Relaxed structures: P42/mnm TaO2(100) on I4/mcm Mo5Si3(110)

5 cells of TaO2(100) on 2 of Mo5Si3(110), with [01-2] along [1-1-1]; the film is strained by −1.1% and −4.6% in the plane and +3.5% along its normal. The learned potential PET-MAD placed the film on the substrate, for up to three pairs of terminations. DFT then relaxed up to 6 Å on each side of the interface, with the rest of the substrate held and the rest of the film rigid, and the same atoms of each slab alone.

The interface (40 Mo, 50 O, 24 Si and 25 Ta atoms), relaxed in r2SCAN+rVV10:
139
Lattice="-2.446 6.8119 0 -9.7839 0 0 0 0 40.32" pbc="T T F"
Si -8.566 0.002 7.197
Si -6.119 0.004 7.19
Si -3.674 0.002 7.197
Si -1.227 0.004 7.19
Mo -7.336 2.065 8.226
Mo -2.444 2.065 8.226
Si -9.783 3.407 8.212
Si -4.891 3.407 8.212
Mo -7.34 4.755 8.225
Mo -2.448 4.755 8.225
Mo -9.787 1.036 9.202
Mo -4.895 1.036 9.202
Mo -9.783 5.777 9.204
Mo -4.891 5.777 9.204
Si -7.342 1.108 10.585
Si -2.45 1.108 10.585
Mo -8.565 3.407 10.599
Mo -6.115 3.405 10.599
Mo -3.674 3.407 10.599
Mo -1.223 3.405 10.599
Si -7.336 5.706 10.585
Si -2.444 5.706 10.585
Mo -9.783 5.81 11.95
Mo -4.891 5.81 11.95
Mo -9.784 1.003 11.95
Mo -4.892 1.003 11.95
Si -9.784 3.406 12.858
Si -4.892 3.406 12.858
Mo -7.338 2.048 12.983
Mo -2.446 2.048 12.983
Mo -7.338 4.764 12.983
Mo -2.446 4.764 12.983
Si -8.561 0 13.986
Si -6.115 0 13.986
Si -3.669 0 13.986
Si -1.223 0 13.986
Mo -9.776 2.029 14.983
Mo -4.901 2.049 14.983
Mo -9.774 4.778 14.971
Mo -4.898 4.791 15.024
Si -7.329 3.407 15.069
Si -2.486 3.416 15.11
Mo -7.35 0.995 16.045
Mo -2.425 1.028 16.04
Mo -7.329 5.804 16.054
Mo -2.453 5.802 16.072
Si -4.774 1.155 17.297
Mo -11.001 3.408 17.322
Mo -8.557 3.353 17.303
Mo -6.12 3.42 17.345
Si -9.8 5.65 17.335
Mo -3.661 3.466 17.426
Si -9.91 1.068 17.455
Si -4.832 5.787 17.462
Mo -7.362 0.976 18.613
Mo -7.287 5.84 18.622
Mo -2.503 0.984 19.066
Mo -2.586 5.88 19.135
Mo -5.089 1.993 19.569
Si -2.19 3.478 19.64
Mo -9.666 4.686 19.596
Mo -9.594 2.006 19.738
Si -7.4 3.425 19.655
Mo -4.986 4.701 19.744
O -9.424 0.218 20.954
O -1.857 1.639 21.094
O -4.503 3.1 21.23
O -6.869 4.214 21.34
O -9.371 5.73 21.387
Ta -3.999 6.531 21.671
Ta -3.76 1.155 21.842
Ta -11.277 5.26 21.759
Ta -6.284 2.321 21.911
Ta -8.768 3.891 21.953
O -10.521 3.664 22.934
O -3.196 4.971 22.875
O -5.679 6.301 22.9
O -5.537 0.818 22.989
O -8.05 2.232 22.989
O -0.781 0.817 23.452
O -3.147 2.238 23.462
O -5.65 3.47 23.515
O -10.582 6.269 23.493
O -8.097 4.925 23.655
Ta -8.786 1.138 24.418
Ta -1.372 2.465 24.383
Ta -3.883 3.921 24.376
Ta -6.217 5.184 24.405
Ta -8.838 6.603 24.424
O -2.077 4.133 25.442
O -4.562 0.014 25.453
O -6.975 1.413 25.474
O -9.466 2.809 25.464
O -4.51 5.529 25.47
O -9.404 0.099 26.039
O -2.086 1.443 25.985
O -4.515 2.797 25.995
O -6.964 4.172 26.032
O -9.408 5.547 26.042
Ta -3.865 1.133 26.967
Ta -6.311 2.495 26.967
Ta -8.757 3.858 26.967
Ta -11.203 5.22 26.967
Ta -3.865 6.582 26.967
O -5.65 0.812 27.976
O -8.096 2.174 27.976
O -10.542 3.537 27.976
O -3.204 4.899 27.976
O -5.65 6.261 27.976
O -0.769 0.782 28.563
O -3.215 2.144 28.563
O -5.661 3.507 28.563
O -8.107 4.869 28.563
O -10.553 6.231 28.563
Ta -8.748 1.142 29.507
Ta -1.41 2.504 29.507
Ta -3.856 3.867 29.507
Ta -6.302 5.229 29.507
Ta -8.748 6.592 29.507
O -4.478 0.172 30.479
O -6.924 1.534 30.479
O -9.37 2.897 30.479
O -2.032 4.259 30.479
O -4.478 5.621 30.479
O -9.277 0.295 31.291
O -1.94 1.658 31.291
O -4.386 3.02 31.291
O -6.831 4.382 31.291
O -9.277 5.745 31.291
Ta -3.814 1.189 31.936
Ta -6.261 2.551 31.936
Ta -8.706 3.914 31.936
Ta -11.152 5.276 31.936
Ta -3.815 6.639 31.936
O -2.819 0.092 33.189
O -5.265 1.454 33.189
O -7.711 2.817 33.189
O -10.157 4.179 33.189
O -2.819 5.542 33.189

The strained slab of P42/mnm TaO2(100) alone (50 O and 25 Ta atoms), relaxed in r2SCAN+rVV10:
75
Lattice="-2.446 6.8119 0 -9.7839 0 0 0 0 25.92" pbc="T T F"
O -2.992 5.554 6.535
O -5.128 1.528 6.569
O -9.775 4.975 6.98
O -7.25 3.728 7.059
O -2.151 1.362 7.167
Ta -6.275 2.259 7.909
Ta -11.49 5.098 7.9
Ta -3.984 6.483 7.896
Ta -3.905 1.084 8.008
Ta -8.793 3.854 8.142
O -8.225 2.034 8.739
O -5.788 0.605 8.888
O -10.656 3.44 8.87
O -3.368 4.733 8.931
O -5.792 6.149 8.888
O -10.683 6.133 9.393
O -0.917 0.662 9.504
O -5.793 3.408 9.458
O -3.281 2.099 9.58
O -8.198 4.851 9.6
Ta -8.885 0.995 10.453
Ta -1.445 2.335 10.503
Ta -4.058 3.771 10.528
Ta -6.337 5.072 10.53
Ta -9 6.56 10.522
O -2.178 4.014 11.449
O -7.084 1.406 11.454
O -9.499 2.715 11.467
O -4.607 5.492 11.469
O -7.14 6.78 11.459
O -9.545 5.41 12.041
O -2.19 1.356 12.069
O -4.623 2.707 12.086
O -7.085 4.103 12.086
O -11.967 6.78 12.055
Ta -3.985 1.023 13.046
Ta -6.431 2.385 13.046
Ta -8.877 3.748 13.046
Ta -11.323 5.11 13.046
Ta -3.985 6.473 13.046
O -5.77 0.702 14.055
O -8.216 2.065 14.055
O -10.662 3.427 14.055
O -3.324 4.789 14.055
O -5.77 6.152 14.055
O -0.889 0.672 14.642
O -3.335 2.034 14.642
O -5.781 3.397 14.642
O -8.227 4.759 14.642
O -10.673 6.122 14.642
Ta -8.868 1.032 15.586
Ta -1.53 2.394 15.586
Ta -3.976 3.757 15.586
Ta -6.422 5.119 15.586
Ta -8.868 6.482 15.586
O -4.598 0.062 16.558
O -7.044 1.424 16.558
O -9.49 2.787 16.558
O -2.152 4.149 16.558
O -4.598 5.512 16.558
O -9.398 0.185 17.37
O -2.06 1.548 17.37
O -4.506 2.91 17.37
O -6.952 4.272 17.37
O -9.398 5.635 17.37
Ta -3.935 1.079 18.014
Ta -6.38 2.442 18.014
Ta -8.826 3.804 18.014
Ta -11.272 5.166 18.014
Ta -3.934 6.529 18.014
O -5.385 1.345 19.268
O -7.831 2.707 19.268
O -10.277 4.069 19.268
O -2.939 5.432 19.268
O -5.385 6.794 19.268

The interface (40 Mo, 50 O, 24 Si and 25 Ta atoms), relaxed in r2SCAN+rVV10:
139
Lattice="-2.446 6.8119 0 -9.7839 0 0 0 0 40.32" pbc="T T F"
Si -6.119 0 7.009
Si -1.227 0 7.009
Si -9.774 3.402 7.896
Si -4.883 3.402 7.896
Mo -7.311 2.051 7.958
Mo -2.419 2.051 7.958
Mo -7.362 4.764 7.961
Mo -2.47 4.764 7.961
Mo -9.684 1.019 8.873
Mo -4.792 1.019 8.873
Mo -9.881 5.789 8.878
Mo -4.989 5.789 8.878
Si -7.309 1.111 10.27
Si -2.417 1.111 10.27
Mo -10.996 3.398 10.261
Mo -8.571 3.414 10.265
Mo -6.104 3.398 10.261
Mo -3.679 3.414 10.265
Si -7.367 5.704 10.271
Si -2.475 5.704 10.271
Mo -9.785 1.002 11.611
Mo -4.893 1.002 11.611
Mo -9.783 5.812 11.611
Mo -4.891 5.812 11.611
Si -9.784 3.406 12.527
Si -4.892 3.406 12.527
Mo -7.338 2.048 12.652
Mo -2.446 2.048 12.652
Mo -7.338 4.764 12.652
Mo -2.446 4.764 12.652
Si -8.561 0 13.655
Si -6.115 0 13.655
Si -3.669 0 13.655
Si -1.223 0 13.655
Mo -9.784 2.048 14.657
Mo -4.892 2.048 14.657
Mo -9.784 4.764 14.657
Mo -4.892 4.764 14.657
Si -7.359 3.398 14.774
Si -2.41 3.401 14.779
Mo -7.33 0.979 15.73
Mo -2.451 1.028 15.699
Mo -7.352 5.808 15.741
Mo -2.444 5.799 15.665
Si -9.808 1.135 17.028
Mo -6.104 3.418 17.013
Mo -3.664 3.412 17.024
Si -4.925 5.747 17.017
Si -4.861 1.158 17.083
Mo -8.541 3.368 17.073
Mo -1.239 3.407 17.115
Si -9.767 5.642 17.093
Mo -2.497 5.79 18.269
Mo -7.228 0.983 18.376
Mo -7.349 5.83 18.375
Mo -2.471 1.057 18.477
Si -7.287 3.358 19.338
Mo -4.885 4.724 19.281
Mo -4.826 2.203 19.445
Mo -9.886 1.891 19.471
Si -2.512 3.585 19.497
Mo -9.498 4.754 19.539
Si -11.083 6.587 20.162
Si -2.982 0.395 20.787
O -9.627 3.006 21.22
O -2.296 4.134 21.228
O -4.935 5.6 21.26
Ta -6.846 4.727 21.448
O -7.031 6.81 21.358
O -6.832 1.645 21.7
Ta -9.028 6.473 21.695
Ta -1.704 2.323 21.862
Ta -4.192 3.813 21.922
Ta -8.712 1.379 22.044
O -8.309 4.984 22.916
O -5.893 3.753 23.049
O -0.738 0.978 23.068
O -3.419 2.344 23.091
O -10.538 6.496 23.13
O -3.348 5.008 23.5
O -10.733 3.576 23.573
O -8.207 2.373 23.82
O -5.648 6.476 23.795
O -5.709 1.037 23.939
Ta -9.064 4.048 24.526
Ta -11.312 5.307 24.484
Ta -3.823 6.601 24.527
Ta -3.925 1.177 24.593
Ta -6.458 2.665 24.615
O -4.688 2.89 25.545
O -7.183 4.272 25.544
O -9.522 0.145 25.599
O -2.185 1.465 25.554
O -9.56 5.636 25.592
O -9.556 2.907 26.122
O -2.224 4.25 26.106
O -4.649 5.622 26.122
O -4.631 0.233 26.225
O -7.091 1.604 26.208
Ta -8.889 1.248 27.119
Ta -1.551 2.61 27.119
Ta -3.997 3.973 27.119
Ta -6.443 5.335 27.119
Ta -8.889 6.697 27.119
O -0.89 0.927 28.128
O -3.336 2.289 28.128
O -5.782 3.652 28.128
O -8.228 5.014 28.128
O -10.674 6.377 28.128
O -5.793 0.897 28.715
O -8.239 2.259 28.715
O -10.685 3.622 28.715
O -3.347 4.984 28.715
O -5.793 6.346 28.715
Ta -3.988 1.257 29.659
Ta -6.434 2.619 29.659
Ta -8.88 3.982 29.659
Ta -11.326 5.344 29.659
Ta -3.988 6.707 29.659
O -9.502 0.287 30.631
O -2.164 1.649 30.631
O -4.61 3.012 30.631
O -7.056 4.374 30.631
O -9.502 5.736 30.631
O -4.518 0.41 31.443
O -6.964 1.773 31.443
O -9.41 3.135 31.443
O -2.072 4.497 31.443
O -4.518 5.86 31.443
Ta -8.838 1.304 32.087
Ta -1.5 2.667 32.087
Ta -3.946 4.029 32.087
Ta -6.392 5.391 32.087
Ta -8.838 6.754 32.087
O -7.843 0.207 33.341
O -10.289 1.569 33.341
O -2.951 2.932 33.341
O -5.397 4.294 33.341
O -7.843 5.657 33.341

The interface (40 Mo, 50 O, 24 Si and 25 Ta atoms), relaxed in r2SCAN+rVV10:
139
Lattice="-2.446 6.8119 0 -9.7839 0 0 0 0 40.32" pbc="T T F"
Si -9.781 3.407 7.293
Si -4.889 3.407 7.293
Mo -7.337 2.183 7.499
Mo -2.445 2.183 7.499
Mo -7.334 4.646 7.5
Mo -2.442 4.646 7.5
Mo -9.781 1.058 8.357
Mo -4.889 1.058 8.357
Mo -9.781 5.76 8.358
Mo -4.889 5.76 8.358
Si -7.341 1.102 9.709
Si -2.449 1.102 9.709
Mo -10.994 3.406 9.705
Mo -8.574 3.409 9.705
Mo -6.102 3.406 9.705
Mo -3.682 3.409 9.705
Si -7.338 5.714 9.711
Si -2.446 5.714 9.711
Mo -9.783 1.009 11.044
Mo -4.891 1.009 11.044
Mo -9.782 5.806 11.043
Mo -4.89 5.806 11.043
Si -9.785 3.407 11.996
Si -4.893 3.407 11.996
Mo -7.337 2.051 12.086
Mo -2.445 2.051 12.086
Mo -7.336 4.763 12.087
Mo -2.444 4.763 12.087
Si -8.561 0 13.092
Si -6.115 0 13.092
Si -3.669 0 13.092
Si -1.223 0 13.092
Mo -9.784 2.048 14.094
Mo -4.892 2.048 14.094
Mo -9.784 4.764 14.094
Mo -4.892 4.764 14.094
Si -7.338 3.406 14.22
Si -2.446 3.406 14.22
Mo -7.342 1.001 15.085
Mo -2.448 1.018 15.134
Mo -7.329 5.821 15.131
Mo -2.445 5.81 15.124
Si -9.829 1.134 16.492
Si -4.857 1.134 16.5
Mo -8.547 3.396 16.495
Mo -6.109 3.408 16.492
Mo -3.656 3.423 16.542
Mo -1.226 3.417 16.521
Si -9.752 5.676 16.468
Si -4.884 5.732 16.48
Mo -7.421 1.037 17.729
Mo -2.474 5.74 17.782
Mo -2.374 1.122 17.902
Mo -7.228 5.8 17.851
Si -7.328 3.346 18.83
Mo -9.619 4.733 18.795
Mo -4.917 2.08 18.886
Mo -4.985 4.827 18.885
Mo -9.78 2.062 19.003
Si -2.44 3.498 19.049
Si -6.166 0.145 19.593
Si -10.954 6.567 19.708
Si -3.631 6.704 19.877
Si -3.674 0.233 20.139
O -2.541 3.603 20.805
O -5.094 4.758 21.016
O -9.788 2.461 21.065
Ta -7 4.126 21.241
O -7.118 6.142 21.336
Ta -4.39 2.985 21.421
Ta -1.893 1.75 21.552
Ta -9.219 6.106 21.818
Ta -9.277 0.678 21.88
O -7.323 1.314 21.958
O -8.509 4.339 22.679
O -3.685 1.628 22.785
O -5.98 3.142 22.759
O -10.946 5.755 22.841
O -1.262 0.287 22.886
O -1.243 2.894 23.26
O -3.552 4.335 23.331
O -6.006 0.18 23.601
O -6.026 5.775 23.646
O -8.808 1.419 23.767
Ta -6.903 1.922 24.04
Ta -9.235 3.301 24.199
Ta -1.748 4.51 24.241
Ta -4.234 5.837 24.236
Ta -4.254 0.599 24.34
O -5.099 2.17 25.221
O -7.42 3.485 25.227
O -2.526 0.756 25.287
O -9.839 4.897 25.299
O -2.561 6.166 25.306
O -7.433 0.81 25.834
O -2.554 3.529 25.812
O -9.888 2.238 25.918
O -4.971 4.926 25.893
O -7.393 6.322 25.947
Ta -9.219 0.518 26.803
Ta -1.881 1.88 26.803
Ta -4.327 3.242 26.803
Ta -6.773 4.605 26.803
Ta -9.219 5.967 26.803
O -1.22 0.197 27.812
O -3.666 1.559 27.812
O -6.112 2.921 27.812
O -8.558 4.284 27.812
O -11.004 5.646 27.812
O -6.123 0.167 28.398
O -8.569 1.529 28.398
O -1.231 2.891 28.398
O -3.677 4.254 28.398
O -6.123 5.616 28.398
Ta -4.318 0.527 29.342
Ta -6.764 1.889 29.342
Ta -9.21 3.251 29.342
Ta -1.872 4.614 29.342
Ta -4.318 5.976 29.342
O -2.494 0.919 30.314
O -4.94 2.281 30.314
O -7.386 3.644 30.314
O -9.832 5.006 30.314
O -2.494 6.369 30.314
O -7.294 1.042 31.126
O -9.74 2.405 31.126
O -2.402 3.767 31.126
O -4.848 5.129 31.126
O -7.294 6.492 31.126
Ta -9.169 0.574 31.771
Ta -1.831 1.936 31.771
Ta -4.277 3.299 31.771
Ta -6.723 4.661 31.771
Ta -9.169 6.023 31.771
O -0.835 0.839 33.024
O -3.281 2.202 33.024
O -5.727 3.564 33.024
O -8.173 4.926 33.024
O -10.619 6.289 33.024
